Relaxed structures from a DFT study of the Au adatom on Al-terminated P21/m AuAl(001)

They can include metastable forms and reference structures, such as a clean host or a free molecule. Learned potentials proposed many of the starting structures, and made any amorphous part.

A slab (Al42Au37), relaxed in r2SCAN with the first 30 atoms held:
79
Lattice="10.2602 -6.3307 0 10.2602 6.3307 0 0 0 25" pbc="T T F"
Al 7.695 -3.153 6.5
Al 11.115 -3.153 6.5
Al 14.535 -3.153 6.5
Al 7.695 3.178 6.5
Al 11.115 3.178 6.5
Al 14.535 3.178 6.5
Al 2.565 0.207 7.404
Al 5.985 0.207 7.404
Al 9.405 0.207 7.404
Al 12.825 0.207 7.404
Al 16.245 0.207 7.404
Al 19.665 0.207 7.404
Au 5.985 -2.21 8.419
Au 9.405 -2.21 8.419
Au 12.825 -2.21 8.419
Au 16.245 -2.21 8.419
Au 9.405 4.121 8.419
Au 12.825 4.121 8.419
Au 7.695 -4.614 8.666
Au 11.115 -4.614 8.666
Au 4.275 1.717 8.666
Au 7.695 1.717 8.666
Au 11.115 1.717 8.666
Au 14.535 1.717 8.666
Al 4.275 -0.7 9.682
Al 7.695 -0.7 9.682
Al 11.115 -0.7 9.682
Al 14.535 -0.7 9.682
Al 17.955 -0.7 9.682
Al 11.115 5.631 9.682
Al 9.393 -3.72 10.589
Al 12.825 -3.715 10.592
Al 5.997 2.611 10.589
Al 9.388 2.614 10.592
Al 12.825 2.578 10.579
Al 16.262 2.614 10.592
Au 2.565 -1.397 11.635
Au 11.113 -5.31 11.68
Au 5.987 -1.373 11.721
Au 9.389 -1.385 11.694
Au 12.826 -1.373 11.703
Au 16.261 -1.385 11.695
Au 4.278 1.021 11.681
Au 7.685 1.022 11.715
Au 11.099 1.012 11.692
Au 14.551 1.012 11.692
Au 17.965 1.023 11.715
Au 9.404 4.958 11.72
Al 11.104 3.368 12.836
Al 14.546 3.367 12.836
Al 7.675 -2.946 12.892
Al 11.11 -2.949 12.851
Al 14.541 -2.949 12.853
Al 7.716 3.384 12.891
Al 2.566 0.338 13.648
Al 9.388 0.374 13.703
Al 12.825 0.41 13.706
Al 16.265 0.375 13.704
Al 5.944 0.362 13.754
Al 19.705 0.362 13.752
Au 12.826 4.157 14.718
Au 9.4 -2.135 14.83
Au 12.823 -2.098 14.824
Au 16.254 -2.135 14.832
Au 11.123 -4.477 14.922
Au 5.923 -2.111 14.896
Au 11.089 1.811 14.944
Au 14.561 1.809 14.945
Au 4.268 1.855 14.925
Au 9.463 4.219 14.895
Au 7.702 -4.523 14.959
Au 7.69 1.805 14.958
Al 7.693 -0.587 15.813
Al 11.101 -0.563 15.806
Al 14.549 -0.566 15.804
Al 17.958 -0.584 15.815
Al 0.957 -0.59 15.899
Al 4.171 -0.588 15.902
Au 2.562 0.867 17.068

A slab (Al42Au37), relaxed in r2SCAN with the first 30 atoms held:
79
Lattice="10.2602 -6.3307 0 10.2602 6.3307 0 0 0 25" pbc="T T F"
Al 7.695 -3.153 6.5
Al 11.115 -3.153 6.5
Al 14.535 -3.153 6.5
Al 7.695 3.178 6.5
Al 11.115 3.178 6.5
Al 14.535 3.178 6.5
Al 2.565 0.207 7.404
Al 5.985 0.207 7.404
Al 9.405 0.207 7.404
Al 12.825 0.207 7.404
Al 16.245 0.207 7.404
Al 19.665 0.207 7.404
Au 5.985 -2.21 8.419
Au 9.405 -2.21 8.419
Au 12.825 -2.21 8.419
Au 16.245 -2.21 8.419
Au 9.405 4.121 8.419
Au 12.825 4.121 8.419
Au 7.695 -4.614 8.666
Au 11.115 -4.614 8.666
Au 4.275 1.717 8.666
Au 7.695 1.717 8.666
Au 11.115 1.717 8.666
Au 14.535 1.717 8.666
Al 4.275 -0.7 9.682
Al 7.695 -0.7 9.682
Al 11.115 -0.7 9.682
Al 14.535 -0.7 9.682
Al 17.955 -0.7 9.682
Al 11.115 5.631 9.682
Al 12.825 -3.753 10.579
Al 9.388 -3.717 10.592
Al 6.002 2.614 10.593
Al 9.394 2.611 10.588
Al 12.825 2.614 10.592
Al 16.257 2.61 10.588
Au 12.825 -1.397 11.634
Au 11.099 -5.319 11.692
Au 2.565 -1.373 11.704
Au 6.001 -1.385 11.694
Au 9.404 -1.373 11.722
Au 16.247 -1.373 11.722
Au 4.291 1.012 11.692
Au 7.706 1.022 11.714
Au 11.112 1.021 11.681
Au 14.538 1.021 11.681
Au 17.945 1.022 11.714
Au 9.389 4.945 11.694
Al 11.105 -2.964 12.835
Al 14.546 -2.964 12.835
Al 7.716 -2.947 12.892
Al 7.675 3.383 12.892
Al 11.11 3.381 12.851
Al 14.541 3.381 12.851
Al 12.825 0.339 13.647
Al 2.565 0.41 13.707
Al 6.004 0.374 13.702
Al 19.647 0.374 13.702
Al 9.445 0.363 13.754
Al 16.206 0.363 13.754
Au 12.825 -2.175 14.716
Au 5.992 -2.136 14.83
Au 9.398 4.194 14.831
Au 12.826 4.233 14.824
Au 11.088 -4.521 14.944
Au 9.464 -2.111 14.894
Au 16.186 -2.111 14.894
Au 4.303 1.81 14.943
Au 11.123 1.854 14.925
Au 14.528 1.854 14.924
Au 7.691 -4.525 14.96
Au 7.699 1.806 14.96
Al 4.289 -0.564 15.804
Al 7.697 -0.587 15.815
Al 17.954 -0.586 15.815
Al 11.102 5.765 15.804
Al 11.219 -0.591 15.898
Al 14.431 -0.591 15.898
Au 12.825 0.865 17.068

A slab (Al42Au37), relaxed in r2SCAN with the first 30 atoms held:
79
Lattice="10.2602 -6.3307 0 10.2602 6.3307 0 0 0 25" pbc="T T F"
Al 7.695 -3.153 6.5
Al 11.115 -3.153 6.5
Al 14.535 -3.153 6.5
Al 7.695 3.178 6.5
Al 11.115 3.178 6.5
Al 14.535 3.178 6.5
Al 2.565 0.207 7.404
Al 5.985 0.207 7.404
Al 9.405 0.207 7.404
Al 12.825 0.207 7.404
Al 16.245 0.207 7.404
Al 19.665 0.207 7.404
Au 5.985 -2.21 8.419
Au 9.405 -2.21 8.419
Au 12.825 -2.21 8.419
Au 16.245 -2.21 8.419
Au 9.405 4.121 8.419
Au 12.825 4.121 8.419
Au 7.695 -4.614 8.666
Au 11.115 -4.614 8.666
Au 4.275 1.717 8.666
Au 7.695 1.717 8.666
Au 11.115 1.717 8.666
Au 14.535 1.717 8.666
Al 4.275 -0.7 9.682
Al 7.695 -0.7 9.682
Al 11.115 -0.7 9.682
Al 14.535 -0.7 9.682
Al 17.955 -0.7 9.682
Al 11.115 5.631 9.682
Al 9.436 -3.726 10.577
Al 12.867 -3.703 10.591
Al 9.422 2.514 10.576
Al 5.958 2.554 10.583
Al 12.838 2.624 10.605
Al 16.197 2.599 10.604
Au 16.268 -1.412 11.634
Au 17.976 1.028 11.65
Au 9.368 4.904 11.576
Au 11.158 -5.315 11.666
Au 9.464 -1.386 11.65
Au 12.837 -1.376 11.735
Au 4.25 0.998 11.743
Au 7.671 0.982 11.714
Au 11.169 1.008 11.737
Au 2.599 -1.404 11.786
Au 5.89 -1.403 11.753
Au 14.514 1.017 11.783
Al 14.569 -2.966 12.848
Al 7.681 -2.893 12.769
Al 11.046 3.385 12.831
Al 11.152 -2.96 12.894
Al 7.717 3.337 12.856
Al 14.505 3.337 12.984
Al 19.752 0.215 13.591
Al 16.217 0.285 13.623
Al 9.392 0.322 13.663
Al 6.088 0.309 13.788
Al 2.311 0.422 13.818
Al 13.056 0.287 13.892
Au 7.828 -4.563 14.709
Au 16.325 -2.377 14.758
Au 12.901 -2.251 14.824
Au 9.302 -2.11 14.757
Au 4.242 1.678 14.844
Au 11.144 1.714 14.858
Au 9.366 4.171 14.86
Au 10.909 -4.42 15.045
Au 7.816 1.761 15.023
Au 12.335 4.418 14.968
Au 6.091 -2.21 15.077
Au 14.021 2.291 15.271
Al 4.169 -0.75 15.637
Al 11.126 -0.695 15.707
Au 14.828 -0.345 15.745
Al 17.844 -0.578 15.845
Al 7.783 -0.538 15.964
Al 10.694 5.976 16.102
Al 16.23 1.684 16.375

A slab (Al42Au37), relaxed in r2SCAN with the first 30 atoms held:
79
Lattice="10.2602 -6.3307 0 10.2602 6.3307 0 0 0 25" pbc="T T F"
Al 7.695 -3.153 6.5
Al 11.115 -3.153 6.5
Al 14.535 -3.153 6.5
Al 7.695 3.178 6.5
Al 11.115 3.178 6.5
Al 14.535 3.178 6.5
Al 2.565 0.207 7.404
Al 5.985 0.207 7.404
Al 9.405 0.207 7.404
Al 12.825 0.207 7.404
Al 16.245 0.207 7.404
Al 19.665 0.207 7.404
Au 5.985 -2.21 8.419
Au 9.405 -2.21 8.419
Au 12.825 -2.21 8.419
Au 16.245 -2.21 8.419
Au 9.405 4.121 8.419
Au 12.825 4.121 8.419
Au 7.695 -4.614 8.666
Au 11.115 -4.614 8.666
Au 4.275 1.717 8.666
Au 7.695 1.717 8.666
Au 11.115 1.717 8.666
Au 14.535 1.717 8.666
Al 4.275 -0.7 9.682
Al 7.695 -0.7 9.682
Al 11.115 -0.7 9.682
Al 14.535 -0.7 9.682
Al 17.955 -0.7 9.682
Al 11.115 5.631 9.682
Al 9.405 -3.692 10.589
Al 12.788 -3.718 10.6
Al 16.297 2.514 10.566
Al 5.967 2.571 10.57
Al 9.428 2.596 10.596
Al 12.791 2.59 10.589
Au 6.014 -1.41 11.572
Au 16.241 -1.403 11.626
Au 11.068 -5.32 11.714
Au 2.563 -1.397 11.689
Au 9.394 -1.361 11.731
Au 12.82 -1.375 11.732
Au 4.24 1.013 11.698
Au 7.692 1.002 11.686
Au 14.517 0.987 11.691
Au 18.039 1.002 11.745
Au 9.407 4.923 11.73
Au 11.112 1.033 11.79
Al 14.646 3.317 12.722
Al 7.654 3.318 12.809
Al 7.674 -2.94 12.889
Al 11.093 -2.926 12.854
Al 14.541 -2.945 12.867
Al 11.103 3.408 12.944
Al 5.895 0.263 13.62
Al 16.317 0.307 13.632
Al 2.534 0.376 13.675
Al 9.319 0.418 13.774
Al 12.82 0.427 13.788
Al 19.71 0.208 13.889
Au 13.103 4.025 14.608
Au 5.83 -2.14 14.792
Au 16.314 -2.149 14.776
Au 7.724 -4.517 14.939
Au 11.059 -4.445 14.869
Au 9.365 -2.114 14.865
Au 12.807 -2.084 14.86
Au 14.682 1.717 14.933
Au 9.062 4.122 14.91
Au 7.497 1.708 14.975
Au 4.293 1.895 14.955
Au 11.056 1.874 15.06
Al 14.624 -0.625 15.803
Al 11.079 -0.542 15.834
Al 7.632 -0.652 15.89
Al 17.784 -0.468 15.967
Al 11.126 4.573 16.097
Au 2.537 0.072 16.221
Al 5.053 -0.201 16.291

A slab (Al42Au37), relaxed in r2SCAN with the first 30 atoms held:
79
Lattice="10.2602 -6.3307 0 10.2602 6.3307 0 0 0 25" pbc="T T F"
Al 7.695 -3.153 6.5
Al 11.115 -3.153 6.5
Al 14.535 -3.153 6.5
Al 7.695 3.178 6.5
Al 11.115 3.178 6.5
Al 14.535 3.178 6.5
Al 2.565 0.207 7.404
Al 5.985 0.207 7.404
Al 9.405 0.207 7.404
Al 12.825 0.207 7.404
Al 16.245 0.207 7.404
Al 19.665 0.207 7.404
Au 5.985 -2.21 8.419
Au 9.405 -2.21 8.419
Au 12.825 -2.21 8.419
Au 16.245 -2.21 8.419
Au 9.405 4.121 8.419
Au 12.825 4.121 8.419
Au 7.695 -4.614 8.666
Au 11.115 -4.614 8.666
Au 4.275 1.717 8.666
Au 7.695 1.717 8.666
Au 11.115 1.717 8.666
Au 14.535 1.717 8.666
Al 4.275 -0.7 9.682
Al 7.695 -0.7 9.682
Al 11.115 -0.7 9.682
Al 14.535 -0.7 9.682
Al 17.955 -0.7 9.682
Al 11.115 5.631 9.682
Al 9.47 -3.702 10.613
Al 12.761 -3.702 10.613
Al 6.01 2.516 10.57
Al 16.22 2.515 10.57
Al 9.431 2.579 10.583
Al 12.799 2.579 10.583
Au 6 -1.426 11.562
Au 16.23 -1.425 11.563
Au 2.573 -1.396 11.69
Au 4.233 1.004 11.673
Au 7.748 0.983 11.726
Au 14.481 0.984 11.726
Au 17.999 1.004 11.673
Au 9.397 4.935 11.689
Au 11.115 -5.325 11.793
Au 9.433 -1.388 11.809
Au 12.798 -1.389 11.808
Au 11.116 0.999 11.762
Al 7.671 -2.997 12.805
Al 14.559 -2.996 12.807
Al 7.679 3.358 12.805
Al 11.114 3.419 12.811
Al 14.55 3.359 12.806
Al 11.115 -2.953 12.996
Al 5.984 0.242 13.591
Al 16.247 0.244 13.589
Al 2.758 0.22 13.774
Al 19.479 0.225 13.774
Al 12.721 0.35 13.909
Al 9.509 0.355 13.907
Au 5.985 -2.208 14.72
Au 16.247 -2.206 14.72
Au 11.12 -4.799 14.824
Au 9.084 -2.256 14.928
Au 13.145 -2.257 14.93
Au 7.633 1.742 14.872
Au 14.596 1.741 14.871
Au 11.119 2.183 14.946
Au 7.553 -4.604 14.961
Au 4.418 1.728 14.962
Au 9.094 4.203 14.982
Au 13.144 4.204 14.991
Al 11.117 5.449 15.666
Au 11.113 -0.449 15.756
Al 7.475 -0.523 15.916
Al 14.756 -0.524 15.914
Al 4.582 -0.527 16.015
Al 17.655 -0.53 16.01
Al 11.113 -2.888 16.371

A slab (Al42Au37), relaxed in r2SCAN with the first 30 atoms held:
79
Lattice="10.2602 -6.3307 0 10.2602 6.3307 0 0 0 25" pbc="T T F"
Al 7.695 -3.153 6.5
Al 11.115 -3.153 6.5
Al 14.535 -3.153 6.5
Al 7.695 3.178 6.5
Al 11.115 3.178 6.5
Al 14.535 3.178 6.5
Al 2.565 0.207 7.404
Al 5.985 0.207 7.404
Al 9.405 0.207 7.404
Al 12.825 0.207 7.404
Al 16.245 0.207 7.404
Al 19.665 0.207 7.404
Au 5.985 -2.21 8.419
Au 9.405 -2.21 8.419
Au 12.825 -2.21 8.419
Au 16.245 -2.21 8.419
Au 9.405 4.121 8.419
Au 12.825 4.121 8.419
Au 7.695 -4.614 8.666
Au 11.115 -4.614 8.666
Au 4.275 1.717 8.666
Au 7.695 1.717 8.666
Au 11.115 1.717 8.666
Au 14.535 1.717 8.666
Al 4.275 -0.7 9.682
Al 7.695 -0.7 9.682
Al 11.115 -0.7 9.682
Al 14.535 -0.7 9.682
Al 17.955 -0.7 9.682
Al 11.115 5.631 9.682
Al 9.426 -3.729 10.592
Al 12.804 -3.729 10.593
Al 5.998 2.578 10.583
Al 9.426 2.592 10.594
Al 12.804 2.592 10.593
Al 16.232 2.578 10.584
Au 11.115 -5.316 11.734
Au 2.554 -1.395 11.691
Au 5.987 -1.396 11.658
Au 9.413 -1.388 11.675
Au 12.817 -1.389 11.678
Au 16.243 -1.397 11.656
Au 4.264 1.008 11.686
Au 7.717 1.007 11.71
Au 11.116 1.002 11.747
Au 14.511 1.006 11.71
Au 17.967 1.008 11.685
Au 9.416 4.936 11.691
Al 7.692 -2.972 12.833
Al 14.54 -2.972 12.833
Al 11.114 -2.936 12.909
Al 7.697 3.374 12.853
Al 11.115 3.372 12.893
Al 14.533 3.375 12.853
Al 2.599 0.306 13.718
Al 16.249 0.348 13.663
Al 19.628 0.306 13.72
Al 5.983 0.35 13.667
Al 9.389 0.336 13.756
Al 12.843 0.341 13.761
Au 6.005 -2.168 14.801
Au 16.227 -2.173 14.8
Au 9.256 -2.114 14.818
Au 12.977 -2.11 14.816
Au 7.683 -4.557 14.936
Au 11.114 -4.627 14.922
Au 4.284 1.773 14.935
Au 7.668 1.807 14.936
Au 14.57 1.809 14.937
Au 9.373 4.16 14.87
Au 12.856 4.157 14.87
Au 11.112 1.792 14.966
Al 4.328 -0.599 15.822
Al 11.114 -0.583 15.824
Al 17.898 -0.598 15.824
Al 11.116 5.687 15.83
Al 7.574 -0.524 15.864
Al 14.663 -0.523 15.864
Au 11.123 -2.744 16.923

A slab (Al42Au37), relaxed in r2SCAN with the first 30 atoms held:
79
Lattice="10.2602 -6.3307 0 10.2602 6.3307 0 0 0 25" pbc="T T F"
Al 7.695 -3.153 6.5
Al 11.115 -3.153 6.5
Al 14.535 -3.153 6.5
Al 7.695 3.178 6.5
Al 11.115 3.178 6.5
Al 14.535 3.178 6.5
Al 2.565 0.207 7.404
Al 5.985 0.207 7.404
Al 9.405 0.207 7.404
Al 12.825 0.207 7.404
Al 16.245 0.207 7.404
Al 19.665 0.207 7.404
Au 5.985 -2.21 8.419
Au 9.405 -2.21 8.419
Au 12.825 -2.21 8.419
Au 16.245 -2.21 8.419
Au 9.405 4.121 8.419
Au 12.825 4.121 8.419
Au 7.695 -4.614 8.666
Au 11.115 -4.614 8.666
Au 4.275 1.717 8.666
Au 7.695 1.717 8.666
Au 11.115 1.717 8.666
Au 14.535 1.717 8.666
Al 4.275 -0.7 9.682
Al 7.695 -0.7 9.682
Al 11.115 -0.7 9.682
Al 14.535 -0.7 9.682
Al 17.955 -0.7 9.682
Al 11.115 5.631 9.682
Al 9.417 -3.747 10.581
Al 12.814 -3.739 10.607
Al 5.986 2.552 10.569
Al 9.404 2.606 10.598
Al 12.82 2.61 10.585
Al 16.238 2.594 10.586
Au 16.256 -1.424 11.591
Au 2.558 -1.378 11.701
Au 5.995 -1.395 11.694
Au 9.403 -1.413 11.668
Au 12.818 -1.392 11.698
Au 4.282 0.998 11.72
Au 7.7 1.014 11.708
Au 11.124 1.004 11.703
Au 14.516 1.015 11.706
Au 17.955 0.994 11.689
Au 9.401 4.94 11.72
Au 11.1 -5.302 11.751
Al 7.685 -3.027 12.843
Al 14.566 -2.973 12.821
Al 11.114 3.352 12.844
Al 11.098 -2.924 12.937
Al 7.661 3.39 12.916
Al 14.543 3.414 12.858
Al 16.203 0.224 13.609
Al 6.102 0.334 13.745
Al 9.36 0.3 13.681
Al 2.538 0.365 13.728
Al 12.918 0.357 13.729
Al 19.588 0.37 13.757
Au 12.925 -2.237 14.737
Au 9.22 -2.301 14.849
Au 9.483 4.145 14.838
Au 12.74 4.142 14.842
Au 6.178 -2.074 14.87
Au 16.059 -2.138 14.858
Au 4.329 1.722 14.904
Au 11.07 1.712 14.885
Au 14.71 1.985 14.921
Au 11.076 -4.553 14.99
Au 17.782 1.668 15.008
Au 7.742 1.842 14.999
Al 4.285 -0.684 15.716
Al 10.946 -0.822 15.807
Al 18.024 -0.752 15.872
Al 11.114 5.76 15.877
Al 7.804 -0.488 15.975
Al 15.61 -0.036 16.34
Au 13.133 0.214 16.341

A slab (Al42Au37), relaxed in r2SCAN with the first 30 atoms held:
79
Lattice="10.2602 -6.3307 0 10.2602 6.3307 0 0 0 25" pbc="T T F"
Al 7.695 -3.153 6.5
Al 11.115 -3.153 6.5
Al 14.535 -3.153 6.5
Al 7.695 3.178 6.5
Al 11.115 3.178 6.5
Al 14.535 3.178 6.5
Al 2.565 0.207 7.404
Al 5.985 0.207 7.404
Al 9.405 0.207 7.404
Al 12.825 0.207 7.404
Al 16.245 0.207 7.404
Al 19.665 0.207 7.404
Au 5.985 -2.21 8.419
Au 9.405 -2.21 8.419
Au 12.825 -2.21 8.419
Au 16.245 -2.21 8.419
Au 9.405 4.121 8.419
Au 12.825 4.121 8.419
Au 7.695 -4.614 8.666
Au 11.115 -4.614 8.666
Au 4.275 1.717 8.666
Au 7.695 1.717 8.666
Au 11.115 1.717 8.666
Au 14.535 1.717 8.666
Al 4.275 -0.7 9.682
Al 7.695 -0.7 9.682
Al 11.115 -0.7 9.682
Al 14.535 -0.7 9.682
Al 17.955 -0.7 9.682
Al 11.115 5.631 9.682
Al 9.421 -3.763 10.604
Al 6.026 -3.697 10.564
Al 12.849 -3.697 10.597
Al 5.96 2.552 10.608
Al 9.397 2.563 10.556
Al 12.833 2.607 10.599
Au 9.364 4.912 11.596
Au 11.168 -5.323 11.718
Au 5.979 -1.396 11.688
Au 9.454 -1.407 11.693
Au 16.234 -1.418 11.659
Au 4.236 1.003 11.746
Au 7.723 1.001 11.714
Au 11.098 1.003 11.7
Au 14.628 1.033 11.666
Au 17.916 1.009 11.701
Au 2.575 -1.378 11.751
Au 12.812 -1.372 11.776
Al 11.078 3.369 12.79
Al 7.734 -2.955 12.86
Al 11.122 -2.998 12.912
Al 14.511 -2.971 12.888
Al 7.673 3.36 12.89
Al 14.546 3.404 12.86
Al 19.628 0.207 13.592
Al 13.001 0.621 13.603
Al 6.208 0.197 13.726
Al 9.393 0.341 13.761
Al 16.098 0.253 13.75
Al 2.413 0.507 13.891
Au 16.22 -2.223 14.791
Au 9.483 4.054 14.803
Au 12.589 4.321 14.829
Au 7.711 -4.635 14.879
Au 12.773 -2.738 14.91
Au 9.419 -2.075 14.858
Au 4.49 1.609 14.864
Au 11.153 1.746 14.887
Au 6.299 -2.157 15.019
Au 7.692 1.812 15.035
Au 10.727 -4.59 15.072
Au 14.486 2.228 15.09
Al 4.323 -0.794 15.65
Al 11.418 -0.696 15.636
Au 14.114 -0.526 15.656
Al 18.059 -0.757 15.845
Al 7.859 -0.474 16.048
Al 10.883 5.773 15.992
Al 16.111 0.848 16.547

A slab (Al42Au37), relaxed in r2SCAN with the first 30 atoms held:
79
Lattice="10.2602 -6.3307 0 10.2602 6.3307 0 0 0 25" pbc="T T F"
Al 7.695 -3.153 6.5
Al 11.115 -3.153 6.5
Al 14.535 -3.153 6.5
Al 7.695 3.178 6.5
Al 11.115 3.178 6.5
Al 14.535 3.178 6.5
Al 2.565 0.207 7.404
Al 5.985 0.207 7.404
Al 9.405 0.207 7.404
Al 12.825 0.207 7.404
Al 16.245 0.207 7.404
Al 19.665 0.207 7.404
Au 5.985 -2.21 8.419
Au 9.405 -2.21 8.419
Au 12.825 -2.21 8.419
Au 16.245 -2.21 8.419
Au 9.405 4.121 8.419
Au 12.825 4.121 8.419
Au 7.695 -4.614 8.666
Au 11.115 -4.614 8.666
Au 4.275 1.717 8.666
Au 7.695 1.717 8.666
Au 11.115 1.717 8.666
Au 14.535 1.717 8.666
Al 4.275 -0.7 9.682
Al 7.695 -0.7 9.682
Al 11.115 -0.7 9.682
Al 14.535 -0.7 9.682
Al 17.955 -0.7 9.682
Al 11.115 5.631 9.682
Al 9.417 -3.746 10.581
Al 12.814 -3.739 10.607
Al 5.986 2.552 10.569
Al 9.404 2.607 10.598
Al 12.82 2.61 10.585
Al 16.238 2.594 10.585
Au 16.255 -1.424 11.591
Au 2.557 -1.378 11.701
Au 5.995 -1.394 11.694
Au 9.403 -1.412 11.669
Au 12.818 -1.392 11.698
Au 4.281 0.999 11.719
Au 7.7 1.015 11.708
Au 11.124 1.005 11.702
Au 14.516 1.015 11.706
Au 17.955 0.995 11.689
Au 9.401 4.94 11.72
Au 11.1 -5.301 11.751
Al 7.684 -3.026 12.843
Al 14.566 -2.973 12.821
Al 11.113 3.353 12.845
Al 11.098 -2.924 12.937
Al 7.661 3.391 12.915
Al 14.543 3.415 12.858
Al 16.203 0.225 13.609
Al 6.1 0.334 13.744
Al 9.36 0.301 13.681
Al 2.538 0.365 13.728
Al 12.917 0.359 13.729
Al 19.588 0.369 13.757
Au 12.924 -2.237 14.737
Au 9.482 4.145 14.838
Au 12.74 4.143 14.843
Au 9.22 -2.301 14.85
Au 6.177 -2.074 14.87
Au 16.06 -2.138 14.858
Au 4.328 1.723 14.905
Au 11.07 1.713 14.885
Au 14.711 1.985 14.921
Au 11.076 -4.553 14.99
Au 17.783 1.669 15.008
Au 7.739 1.842 14.999
Al 4.285 -0.684 15.716
Al 10.945 -0.821 15.807
Al 18.023 -0.751 15.873
Al 11.114 5.76 15.877
Al 7.804 -0.487 15.975
Al 15.609 -0.036 16.34
Au 13.133 0.215 16.34

A slab (Al42Au37), relaxed in r2SCAN with the first 30 atoms held:
79
Lattice="10.2602 -6.3307 0 10.2602 6.3307 0 0 0 25" pbc="T T F"
Al 7.695 -3.153 6.5
Al 11.115 -3.153 6.5
Al 14.535 -3.153 6.5
Al 7.695 3.178 6.5
Al 11.115 3.178 6.5
Al 14.535 3.178 6.5
Al 2.565 0.207 7.404
Al 5.985 0.207 7.404
Al 9.405 0.207 7.404
Al 12.825 0.207 7.404
Al 16.245 0.207 7.404
Al 19.665 0.207 7.404
Au 5.985 -2.21 8.419
Au 9.405 -2.21 8.419
Au 12.825 -2.21 8.419
Au 16.245 -2.21 8.419
Au 9.405 4.121 8.419
Au 12.825 4.121 8.419
Au 7.695 -4.614 8.666
Au 11.115 -4.614 8.666
Au 4.275 1.717 8.666
Au 7.695 1.717 8.666
Au 11.115 1.717 8.666
Au 14.535 1.717 8.666
Al 4.275 -0.7 9.682
Al 7.695 -0.7 9.682
Al 11.115 -0.7 9.682
Al 14.535 -0.7 9.682
Al 17.955 -0.7 9.682
Al 11.115 5.631 9.682
Al 9.405 -3.717 10.592
Al 12.837 -3.721 10.588
Al 5.968 2.614 10.593
Al 9.405 2.578 10.579
Al 12.842 2.613 10.592
Al 16.234 2.61 10.588
Au 9.405 4.933 11.636
Au 11.119 -5.31 11.681
Au 2.566 -1.374 11.721
Au 5.97 -1.386 11.694
Au 9.404 -1.374 11.703
Au 12.841 -1.386 11.693
Au 16.243 -1.373 11.723
Au 4.265 1.022 11.714
Au 7.68 1.012 11.692
Au 11.13 1.012 11.692
Au 14.545 1.022 11.714
Au 17.951 1.02 11.681
Al 11.12 -2.95 12.85
Al 7.684 3.366 12.835
Al 11.127 3.367 12.837
Al 7.69 -2.95 12.853
Al 14.555 -2.948 12.892
Al 14.515 3.383 12.889
Al 19.664 0.337 13.647
Al 5.964 0.372 13.702
Al 9.406 0.409 13.708
Al 12.842 0.371 13.701
Al 2.529 0.361 13.754
Al 16.285 0.364 13.755
Au 9.403 4.153 14.718
Au 5.974 -2.139 14.831
Au 9.408 -2.098 14.824
Au 12.829 -2.138 14.831
Au 7.705 -4.477 14.925
Au 11.107 -4.481 14.919
Au 16.306 -2.111 14.895
Au 7.666 1.807 14.943
Au 11.144 1.81 14.945
Au 12.772 4.218 14.895
Au 4.272 1.806 14.961
Au 14.536 1.803 14.958
Al 4.275 -0.585 15.819
Al 7.68 -0.569 15.802
Al 11.13 -0.564 15.807
Al 14.535 -0.589 15.812
Al 18.059 -0.591 15.899
Al 11.014 5.736 15.895
Au 9.41 -5.474 17.069

A slab (Al42Au37), relaxed in r2SCAN with the first 30 atoms held:
79
Lattice="10.2602 -6.3307 0 10.2602 6.3307 0 0 0 25" pbc="T T F"
Al 7.695 -3.153 6.5
Al 11.115 -3.153 6.5
Al 14.535 -3.153 6.5
Al 7.695 3.178 6.5
Al 11.115 3.178 6.5
Al 14.535 3.178 6.5
Al 2.565 0.207 7.404
Al 5.985 0.207 7.404
Al 9.405 0.207 7.404
Al 12.825 0.207 7.404
Al 16.245 0.207 7.404
Al 19.665 0.207 7.404
Au 5.985 -2.21 8.419
Au 9.405 -2.21 8.419
Au 12.825 -2.21 8.419
Au 16.245 -2.21 8.419
Au 9.405 4.121 8.419
Au 12.825 4.121 8.419
Au 7.695 -4.614 8.666
Au 11.115 -4.614 8.666
Au 4.275 1.717 8.666
Au 7.695 1.717 8.666
Au 11.115 1.717 8.666
Au 14.535 1.717 8.666
Al 4.275 -0.7 9.682
Al 7.695 -0.7 9.682
Al 11.115 -0.7 9.682
Al 14.535 -0.7 9.682
Al 17.955 -0.7 9.682
Al 11.115 5.631 9.682
Al 9.405 -3.716 10.592
Al 12.837 -3.72 10.589
Al 5.968 2.614 10.592
Al 9.405 2.578 10.579
Al 12.842 2.614 10.592
Al 16.233 2.611 10.589
Au 9.405 4.934 11.635
Au 11.118 -5.309 11.68
Au 2.566 -1.373 11.721
Au 5.969 -1.385 11.694
Au 9.404 -1.373 11.703
Au 12.841 -1.385 11.694
Au 16.243 -1.373 11.721
Au 4.265 1.023 11.714
Au 7.678 1.012 11.692
Au 11.131 1.012 11.692
Au 14.545 1.023 11.714
Au 17.952 1.021 11.681
Al 7.684 3.368 12.836
Al 11.126 3.367 12.836
Al 7.689 -2.949 12.851
Al 11.121 -2.948 12.851
Al 14.555 -2.948 12.892
Al 14.514 3.384 12.892
Al 19.664 0.338 13.648
Al 5.965 0.373 13.703
Al 9.405 0.409 13.706
Al 12.844 0.373 13.703
Al 2.526 0.36 13.754
Al 16.282 0.362 13.753
Au 9.406 4.155 14.718
Au 5.977 -2.136 14.832
Au 9.404 -2.099 14.824
Au 12.832 -2.137 14.832
Au 7.701 -4.478 14.922
Au 11.107 -4.478 14.921
Au 16.302 -2.113 14.895
Au 7.668 1.809 14.942
Au 11.142 1.809 14.943
Au 12.764 4.219 14.897
Au 4.269 1.805 14.96
Au 14.538 1.806 14.959
Al 4.272 -0.587 15.817
Al 7.681 -0.565 15.804
Al 11.128 -0.566 15.804
Al 14.537 -0.586 15.816
Al 18.057 -0.592 15.898
Al 11.011 5.742 15.9
Au 9.401 -5.465 17.066
